Relaxed structures: I4/mcm W5Si3(101) on Pm-3m NdCd(111)

2 cells of W5Si3(101) on 4 of NdCd(111), with [010] along [1-21]; the film is strained by +0.2% and −2.4% in the plane and +1.1% along its normal. The learned potential PET-MAD placed the film on the substrate, for up to three pairs of terminations. DFT then relaxed up to 6 Å on each side of the interface, with the rest of the substrate held and the rest of the film rigid, and the same atoms of each slab alone.

The interface (24 Cd, 24 Nd, 36 Si and 60 W atoms), relaxed in r2SCAN+rVV10:
144
Lattice="0 9.3636 0 -10.8122 0 0 0 0 40.32" pbc="T T F"
Nd -8.118 4.669 7.13
Nd -2.712 4.669 7.13
Nd -5.415 9.351 7.13
Nd -0.009 9.351 7.13
Cd -5.414 3.112 8.216
Cd -0.008 3.112 8.216
Cd -8.117 7.794 8.216
Cd -2.711 7.794 8.216
Nd -8.116 1.553 9.295
Nd -2.71 1.553 9.295
Nd -5.413 6.235 9.295
Nd -0.007 6.235 9.295
Cd -8.112 4.681 10.393
Cd -2.706 4.681 10.393
Cd -5.409 9.363 10.393
Cd -0.003 9.363 10.393
Nd -5.409 3.118 11.608
Nd -0.003 3.118 11.608
Nd -8.112 7.8 11.608
Nd -2.705 7.8 11.608
Cd -8.109 1.561 12.767
Cd -2.703 1.561 12.767
Cd -5.406 6.242 12.767
Cd 0 6.242 12.767
Nd -5.406 0 13.871
Nd 0 0 13.871
Nd -8.109 4.682 13.871
Nd -2.703 4.682 13.871
Cd -5.575 3.225 14.931
Cd -2.545 7.862 14.882
Cd -0.195 3.046 15.123
Cd -7.936 7.733 15.136
Nd -3.32 1.355 16.13
Nd -8.197 1.667 16.201
Nd -4.9 6.121 16.156
Nd -10.743 6.287 16.19
Cd -0.479 0.29 16.861
Cd -7.708 4.838 16.977
Cd -2.231 4.187 17.096
Cd -5.932 8.954 17.094
Cd -1.586 1.895 18.937
Cd -6.644 6.665 18.934
Cd -6.994 1.123 19.222
Cd -1.453 5.878 19.203
Nd -4.7 3.666 19.315
Nd -9.901 8.451 19.396
Nd -9.412 3.891 19.608
Nd -3.763 8.648 19.598
W -1.988 3.704 21.185
W -7.378 8.361 21.226
Si -6.795 3.217 21.448
Si -1.355 7.902 21.436
Si -3.304 1.602 21.468
Si -8.699 6.268 21.48
W -0.785 0.994 21.606
W -8.574 1.43 21.598
W -6.196 5.663 21.631
W -3.156 6.111 21.579
W -5.672 0.934 21.926
W -0.263 5.614 21.926
Si -5.125 7.823 22.107
Si -10.576 3.144 22.178
W -4.421 3.694 22.534
W -9.82 8.376 22.563
W -8.516 4.204 23.136
W -3.101 8.894 23.137
Si -7.686 0.029 23.603
Si -2.287 4.708 23.587
W -1.85 2.288 23.831
W -7.258 6.973 23.848
W -9.671 1.573 23.89
Si -4.28 1.603 23.916
Si -9.687 6.282 23.924
W -4.266 6.261 23.874
W -6.788 2.322 24.066
W -1.383 6.998 24.065
Si -0.879 0.035 24.242
Si -6.286 4.72 24.244
W -0.106 4.172 24.717
W -5.502 8.849 24.712
W -4.208 3.697 25.378
W -9.613 8.375 25.386
Si -8.809 3.171 25.729
Si -3.396 7.853 25.723
W -2.945 0.892 26.034
W -8.35 5.571 26.036
W -10.809 1.586 26.125
Si -5.411 1.592 26.134
W -5.397 6.271 26.123
Si -0.005 6.275 26.137
W -7.885 0.895 26.262
W -2.483 5.576 26.261
Si -1.994 3.164 26.513
Si -7.4 7.846 26.513
W -6.628 3.685 26.913
W -1.222 8.367 26.913
W -10.718 4.178 27.587
W -5.312 8.859 27.587
Si -9.944 0.018 27.988
Si -4.538 4.7 27.988
W -4.063 2.288 28.237
W -9.469 6.969 28.237
Si -6.542 1.596 28.336
Si -1.135 6.278 28.336
W -1.131 1.583 28.367
W -6.537 6.265 28.367
W -9.016 2.293 28.464
W -3.61 6.975 28.464
Si -3.13 0.014 28.74
Si -8.536 4.696 28.74
W -2.335 4.168 29.13
W -7.741 8.849 29.13
W -6.451 3.694 29.77
W -1.045 8.375 29.77
Si -0.243 3.166 30.182
Si -5.649 7.848 30.182
W -5.17 0.881 30.376
W -10.576 5.562 30.376
Si -7.689 1.601 30.513
Si -2.283 6.282 30.513
W -2.243 1.568 30.616
W -7.649 6.25 30.616
W -10.117 0.9 30.707
W -4.711 5.582 30.707
Si -4.207 3.178 30.792
Si -9.613 7.859 30.792
W -8.866 3.685 31.368
W -3.459 8.367 31.368
W -2.12 4.252 31.991
W -7.526 8.934 31.991
W -6.248 2.291 32.394
W -0.842 6.973 32.394
Si -1.529 0.021 32.671
W -0.352 2.224 32.69
Si -6.936 4.703 32.671
W -5.758 6.905 32.69
W -3.465 1.804 32.808
W -8.871 6.485 32.808
Si -5.226 0.018 33.011
Si -8.671 1.71 33.032
Si -10.632 4.7 33.011
Si -3.265 6.392 33.032
W -4.493 4.193 33.174
W -9.899 8.875 33.174

The strained slab of I4/mcm W5Si3(101) alone (36 Si and 60 W atoms), relaxed in r2SCAN+rVV10:
96
Lattice="0 9.3636 0 -10.8122 0 0 0 0 25.6" pbc="T T F"
W -1.972 3.629 6.888
W -7.378 8.311 6.888
Si -3.268 1.498 6.97
Si -10.29 3.181 6.981
Si -6.728 3.199 7.005
Si -8.674 6.18 6.969
Si -4.885 7.863 6.982
Si -1.322 7.881 7.005
W -8.486 1.404 7.125
W -3.079 6.086 7.126
W -0.749 1.032 7.337
W -6.155 5.714 7.337
W -5.664 0.881 7.565
W -0.258 5.562 7.565
W -4.421 3.633 8.004
W -9.827 8.315 8.004
W -8.572 4.176 8.685
W -3.166 8.858 8.685
Si -7.738 0.043 9.16
Si -2.332 4.724 9.16
W -9.727 1.665 9.319
W -4.321 6.346 9.319
W -1.88 2.311 9.376
W -7.287 6.992 9.376
Si -4.292 1.586 9.486
Si -9.698 6.267 9.486
W -6.786 2.314 9.619
W -1.38 6.996 9.619
Si -0.895 0.038 9.775
Si -6.302 4.72 9.776
W -0.131 4.145 10.284
W -5.537 8.827 10.284
W -4.238 3.707 10.888
W -9.644 8.389 10.889
Si -8.822 3.16 11.247
Si -3.416 7.842 11.247
W -2.962 0.875 11.584
W -0.016 1.582 11.633
W -8.369 5.557 11.584
W -5.422 6.264 11.633
Si -5.434 1.587 11.674
Si -0.028 6.269 11.674
W -7.934 0.895 11.79
W -2.528 5.577 11.79
Si -2.015 3.162 12.044
Si -7.421 7.844 12.044
W -6.648 3.684 12.444
W -1.242 8.366 12.444
W -10.738 4.176 13.118
W -5.332 8.858 13.118
Si -9.964 0.017 13.519
Si -4.558 4.699 13.519
W -4.083 2.286 13.768
W -9.489 6.968 13.768
Si -6.562 1.594 13.867
W -1.151 1.581 13.898
W -6.557 6.263 13.898
Si -1.156 6.276 13.867
W -9.036 2.291 13.995
W -3.63 6.973 13.995
Si -3.15 0.012 14.271
Si -8.556 4.694 14.271
W -2.355 4.166 14.661
W -7.761 8.848 14.661
W -6.471 3.692 15.301
W -1.065 8.374 15.301
Si -0.264 3.164 15.713
Si -5.67 7.846 15.713
W -5.19 0.879 15.907
W -10.596 5.561 15.907
Si -7.71 1.599 16.044
Si -2.304 6.281 16.044
W -2.264 1.567 16.146
W -7.67 6.248 16.146
W -10.138 0.898 16.238
W -4.732 5.58 16.238
Si -4.228 3.176 16.322
Si -9.634 7.858 16.322
W -8.886 3.683 16.899
W -3.48 8.365 16.899
W -2.14 4.25 17.521
W -7.546 8.932 17.521
W -6.269 2.289 17.925
W -0.863 6.971 17.925
Si -1.55 0.019 18.202
W -0.373 2.222 18.221
Si -6.956 4.701 18.202
W -5.779 6.904 18.221
W -3.485 1.802 18.339
W -8.892 6.484 18.339
Si -5.247 0.016 18.541
Si -10.653 4.698 18.541
Si -8.692 1.709 18.563
Si -3.286 6.39 18.563
W -4.514 4.191 18.704
W -9.92 8.873 18.704

The interface (24 Cd, 24 Nd, 36 Si and 60 W atoms), relaxed in r2SCAN+rVV10:
144
Lattice="0 9.3636 0 -10.8122 0 0 0 0 40.32" pbc="T T F"
Cd -5.41 3.111 7.398
Cd -0.004 3.111 7.398
Cd -8.113 7.793 7.398
Cd -2.707 7.793 7.398
Nd -8.116 1.55 8.228
Nd -2.709 1.55 8.228
Nd -5.412 6.232 8.228
Nd -0.006 6.232 8.228
Cd -8.118 4.673 9.175
Cd -2.712 4.673 9.175
Cd -5.415 9.355 9.175
Cd -0.009 9.355 9.175
Nd -5.411 3.118 10.573
Nd -0.005 3.118 10.573
Nd -8.114 7.8 10.573
Nd -2.708 7.8 10.573
Cd -8.11 1.562 11.59
Cd -2.704 1.562 11.59
Cd -5.407 6.244 11.59
Cd -0.001 6.244 11.59
Nd -5.406 0 12.828
Nd 0 0 12.828
Nd -8.109 4.682 12.828
Nd -2.703 4.682 12.828
Cd -5.406 3.121 13.931
Cd 0 3.121 13.931
Cd -8.109 7.803 13.931
Cd -2.703 7.803 13.931
Nd -5.447 6.302 14.96
Nd -2.657 1.449 15.091
Nd -10.741 6.277 15.134
Nd -8.115 1.448 15.262
Cd -2.656 4.473 16.015
Cd -8.117 4.712 15.953
Cd -5.377 0.052 16.066
Cd -10.788 9.289 16.393
Nd -2.707 7.441 16.804
Nd -0.058 3.095 17.205
Nd -5.389 3.42 17.179
Nd -7.661 7.462 17.866
Cd -10.546 7.101 18.475
Cd -9.129 0.964 18.613
Cd -2.994 2.423 18.652
Cd -4.822 6.296 18.674
Nd -6.006 0.522 19.201
Nd -7.973 4.232 19.188
Nd -2.234 8.986 19.254
Nd -1.639 4.965 19.453
W -5.116 4.392 20.739
W -10.503 9.112 20.85
W -0.912 2.169 21.08
W -6.261 6.885 21.098
Si -10.002 3.978 21.167
Si -8.069 8.588 21.156
W -3.928 1.754 21.291
Si -6.46 2.412 21.256
W -9.364 6.448 21.289
Si -1.03 7.073 21.313
Si -4.451 8.644 21.26
W -8.839 1.646 21.536
W -3.43 6.363 21.589
Si -2.93 3.921 21.848
W -7.595 4.474 22.22
W -2.15 9.155 22.303
W -6.335 0.274 22.761
W -0.877 4.976 22.841
Si -0.006 0.822 23.173
Si -5.481 5.505 23.18
W -7.478 7.11 23.409
W -2.005 2.333 23.502
W -5.045 3.078 23.489
W -10.441 7.755 23.517
Si -7.478 2.362 23.563
Si -2.064 7.053 23.614
W -9.963 3.091 23.716
W -4.565 7.76 23.741
Si -4.077 0.81 23.891
Si -9.444 5.497 23.881
W -8.693 0.26 24.359
W -3.309 4.951 24.36
W -7.391 4.475 25.026
W -1.986 9.154 25.076
Si -1.179 3.942 25.368
Si -6.577 8.625 25.352
W -6.124 1.663 25.678
W -0.718 6.342 25.695
W -8.563 7.047 25.733
Si -8.591 2.359 25.779
W -3.167 2.36 25.752
Si -3.192 7.04 25.797
W -0.259 1.666 25.916
W -5.679 6.349 25.899
Si -5.168 3.937 26.154
Si -10.574 8.619 26.154
W -9.801 4.459 26.554
W -4.395 9.141 26.554
W -8.485 0.269 27.227
W -3.079 4.951 27.227
Si -2.305 0.792 27.629
Si -7.711 5.474 27.629
W -7.236 3.061 27.878
W -1.83 7.743 27.878
Si -9.715 2.369 27.977
W -4.304 2.357 28.008
W -9.71 7.038 28.008
Si -4.309 7.051 27.977
W -1.377 3.066 28.105
W -6.783 7.748 28.105
Si -6.303 0.787 28.38
Si -0.897 5.469 28.38
W -0.102 0.259 28.771
W -5.508 4.941 28.771
W -9.624 4.467 29.411
W -4.218 9.149 29.411
Si -3.416 3.939 29.823
Si -8.822 8.621 29.823
W -8.343 1.654 30.017
W -2.937 6.336 30.017
Si -0.051 2.374 30.154
Si -5.457 7.056 30.154
W -2.479 1.673 30.348
W -5.417 2.342 30.256
W -7.885 6.355 30.348
W -0.011 7.023 30.256
Si -7.381 3.951 30.432
Si -1.974 8.633 30.432
W -1.227 4.458 31.009
W -6.633 9.14 31.009
W -10.699 0.344 31.631
W -5.293 5.025 31.631
W -9.422 3.064 32.035
W -4.016 7.746 32.035
Si -4.703 0.794 32.312
W -3.526 2.997 32.331
Si -10.109 5.476 32.312
W -8.932 7.679 32.331
W -6.638 2.577 32.449
W -1.232 7.259 32.449
Si -8.399 0.791 32.651
Si -1.033 2.484 32.673
Si -2.993 5.473 32.651
Si -6.439 7.165 32.673
W -2.261 0.285 32.814
W -7.667 4.966 32.814

The interface (24 Cd, 24 Nd, 36 Si and 60 W atoms), relaxed in r2SCAN+rVV10:
144
Lattice="0 9.3636 0 -10.8122 0 0 0 0 40.32" pbc="T T F"
Cd -5.41 3.111 7.253
Cd -0.004 3.111 7.253
Cd -8.113 7.793 7.253
Cd -2.707 7.793 7.253
Nd -8.116 1.55 8.082
Nd -2.709 1.55 8.082
Nd -5.412 6.232 8.082
Nd -0.006 6.232 8.082
Cd -8.118 4.673 9.029
Cd -2.712 4.673 9.029
Cd -5.415 9.355 9.029
Cd -0.009 9.355 9.029
Nd -5.411 3.118 10.428
Nd -0.005 3.118 10.428
Nd -8.114 7.8 10.428
Nd -2.708 7.8 10.428
Cd -8.11 1.562 11.445
Cd -2.704 1.562 11.445
Cd -5.407 6.244 11.445
Cd -0.001 6.244 11.445
Nd -5.406 0 12.682
Nd 0 0 12.682
Nd -8.109 4.682 12.682
Nd -2.703 4.682 12.682
Cd -5.406 3.121 13.786
Cd 0 3.121 13.786
Cd -8.109 7.803 13.786
Cd -2.703 7.803 13.786
Nd -10.794 6.174 14.741
Nd -2.78 1.633 14.865
Nd -5.332 6.18 14.928
Nd -8.063 1.61 14.999
Cd -0.108 9.318 15.74
Cd -5.457 0.048 15.896
Cd -8.018 4.695 15.879
Cd -2.59 4.63 16.044
Nd -8.096 7.84 16.991
Nd -2.843 7.874 17.214
Nd -10.474 2.948 17.367
Cd -0.402 6.335 17.719
Cd -2.446 1.872 17.953
Cd -5.499 6.594 18.203
Cd -7.805 1.345 18.4
Nd -5.691 3.572 18.376
Nd -10.656 9.29 18.865
Nd -8.913 5.221 18.992
Nd -4.753 0.286 19.057
Nd -2.569 4.666 19.342
Si -2.08 8.8 20.627
W -9.04 2.412 20.683
W -3.954 7.19 20.675
Si -3.916 2.532 20.751
W -6.668 6.518 20.837
Si -9.079 7.477 20.77
W -1.413 1.867 20.902
Si -7.286 4.149 20.921
Si -0.241 4.087 20.946
W -0.741 6.605 21.004
W -6.373 1.857 21.184
Si -6.02 8.791 21.461
W -4.992 4.591 21.797
W -10.483 9.317 21.83
W -3.789 0.416 22.328
W -9.181 5.153 22.341
Si -2.756 5.643 22.275
Si -8.351 0.955 22.64
W -10.35 2.58 22.976
W -2.526 3.241 22.97
Si -4.94 2.503 23.135
W -4.839 7.142 23.072
Si -10.361 7.182 23.095
W -7.931 7.877 23.087
W -2.058 7.871 23.229
W -7.451 3.213 23.339
Si -6.919 5.624 23.411
Si -1.564 0.949 23.451
W -0.832 5.099 23.833
W -6.206 0.406 23.906
W -4.884 4.611 24.61
W -10.308 9.301 24.579
Si -9.495 4.11 24.894
Si -4.071 8.776 24.913
W -3.593 1.816 25.194
W -9.021 6.495 25.229
Si -6.076 2.501 25.35
W -0.651 2.521 25.269
W -6.058 7.183 25.299
Si -0.69 7.178 25.309
W -8.58 1.811 25.435
W -3.159 6.495 25.453
Si -2.644 4.086 25.655
Si -8.076 8.767 25.698
W -7.297 4.601 26.091
W -1.891 9.283 26.091
W -5.981 0.411 26.764
W -0.575 5.093 26.764
Si -10.613 0.934 27.166
Si -5.207 5.615 27.166
W -4.732 3.203 27.415
W -10.138 7.885 27.415
Si -7.2 2.507 27.538
W -1.796 2.504 27.536
W -7.202 7.186 27.536
Si -1.794 7.189 27.538
W -9.668 3.2 27.655
W -4.262 7.882 27.655
Si -3.781 0.935 27.882
Si -9.187 5.617 27.882
W -8.412 0.406 28.29
W -3.005 5.088 28.29
W -7.111 4.611 28.954
W -1.705 9.293 28.954
Si -0.915 4.089 29.357
Si -6.321 8.771 29.357
W -5.837 1.807 29.578
W -0.431 6.489 29.578
Si -8.332 2.505 29.72
Si -2.926 7.187 29.72
W -2.933 2.487 29.788
W -8.339 7.169 29.788
W -10.783 1.841 29.892
W -5.377 6.523 29.892
Si -4.904 4.093 30.036
Si -10.31 8.775 30.036
W -9.504 4.623 30.491
W -4.098 9.305 30.491
W -8.187 0.395 31.132
W -2.781 5.077 31.132
W -6.959 3.307 31.642
W -1.553 7.989 31.642
Si -2.038 1.089 31.782
Si -7.444 5.771 31.782
W -0.901 3.298 31.924
W -6.307 7.979 31.924
W -4.165 2.538 32.024
W -9.571 7.22 32.024
Si -9.309 2.418 32.157
Si -3.902 7.1 32.157
W -10.56 0.305 32.432
W -5.154 4.986 32.432
Si -6.192 1.087 32.541
Si -0.786 5.769 32.541
W -4.002 0.019 32.983
W -9.408 4.701 32.983

The strained slab of I4/mcm W5Si3(101) alone (36 Si and 60 W atoms), relaxed in r2SCAN+rVV10:
96
Lattice="0 9.3636 0 -10.8122 0 0 0 0 25.6" pbc="T T F"
Si -7.308 4.181 6.55
Si -1.902 8.863 6.55
Si -3.707 2.655 6.767
Si -9.113 7.338 6.768
W -9.264 2.632 6.878
W -3.858 7.314 6.878
W -1.33 1.864 7.077
Si -0.558 4.228 7.14
W -6.736 6.545 7.077
Si -5.965 8.909 7.141
W -6.192 2.033 7.226
W -0.786 6.715 7.226
W -5.071 4.621 7.807
W -10.477 9.303 7.807
W -3.784 0.413 8.192
W -9.189 5.095 8.192
Si -8.188 0.908 8.254
Si -2.781 5.589 8.252
W -10.256 2.535 9.085
W -2.463 3.275 9.071
W -4.85 7.217 9.085
W -7.869 7.957 9.071
Si -4.845 2.528 9.162
Si -10.251 7.21 9.162
W -7.412 3.196 9.258
W -2.006 7.877 9.258
Si -1.554 0.945 9.493
Si -6.96 5.627 9.493
W -6.169 0.439 9.857
W -0.763 5.121 9.857
W -4.871 4.649 10.59
W -10.278 9.331 10.59
Si -9.464 4.124 10.93
Si -4.058 8.805 10.93
W -3.567 1.822 11.221
W -8.973 6.504 11.221
Si -6.052 2.52 11.334
W -0.633 2.538 11.323
W -6.039 7.22 11.323
Si -0.646 7.202 11.334
W -8.537 1.846 11.45
W -3.131 6.528 11.45
Si -2.639 4.116 11.703
Si -8.045 8.798 11.704
W -7.263 4.623 12.104
W -1.857 9.305 12.104
W -5.947 0.434 12.778
W -0.541 5.115 12.778
Si -10.579 0.956 13.179
Si -5.173 5.638 13.179
W -4.698 3.225 13.428
W -10.104 7.907 13.428
W -1.763 2.527 13.549
W -7.169 7.209 13.549
Si -7.167 2.53 13.551
Si -1.761 7.212 13.551
W -9.635 3.223 13.668
W -4.229 7.905 13.668
Si -3.747 0.958 13.896
Si -9.153 5.64 13.896
W -8.378 0.428 14.304
W -2.972 5.11 14.304
W -7.078 4.633 14.968
W -1.672 9.315 14.968
Si -0.881 4.112 15.371
Si -6.287 8.794 15.371
W -5.804 1.83 15.591
W -0.398 6.512 15.591
Si -8.299 2.528 15.734
Si -2.893 7.21 15.734
W -2.899 2.51 15.801
W -8.305 7.192 15.801
W -10.749 1.864 15.905
W -5.343 6.546 15.905
Si -4.87 4.116 16.05
Si -10.276 8.798 16.05
W -9.47 4.646 16.505
W -4.064 9.328 16.505
W -8.153 0.417 17.146
W -2.747 5.099 17.146
W -6.926 3.329 17.655
W -1.52 8.011 17.655
Si -2.005 1.111 17.795
Si -7.411 5.793 17.795
W -0.867 3.32 17.937
W -6.273 8.002 17.937
W -4.131 2.561 18.038
W -9.537 7.243 18.038
Si -9.275 2.441 18.17
Si -3.869 7.123 18.17
W -10.527 0.327 18.446
W -5.12 5.009 18.446
Si -6.159 1.11 18.555
Si -0.753 5.791 18.555
W -3.968 0.042 18.997
W -9.374 4.723 18.997
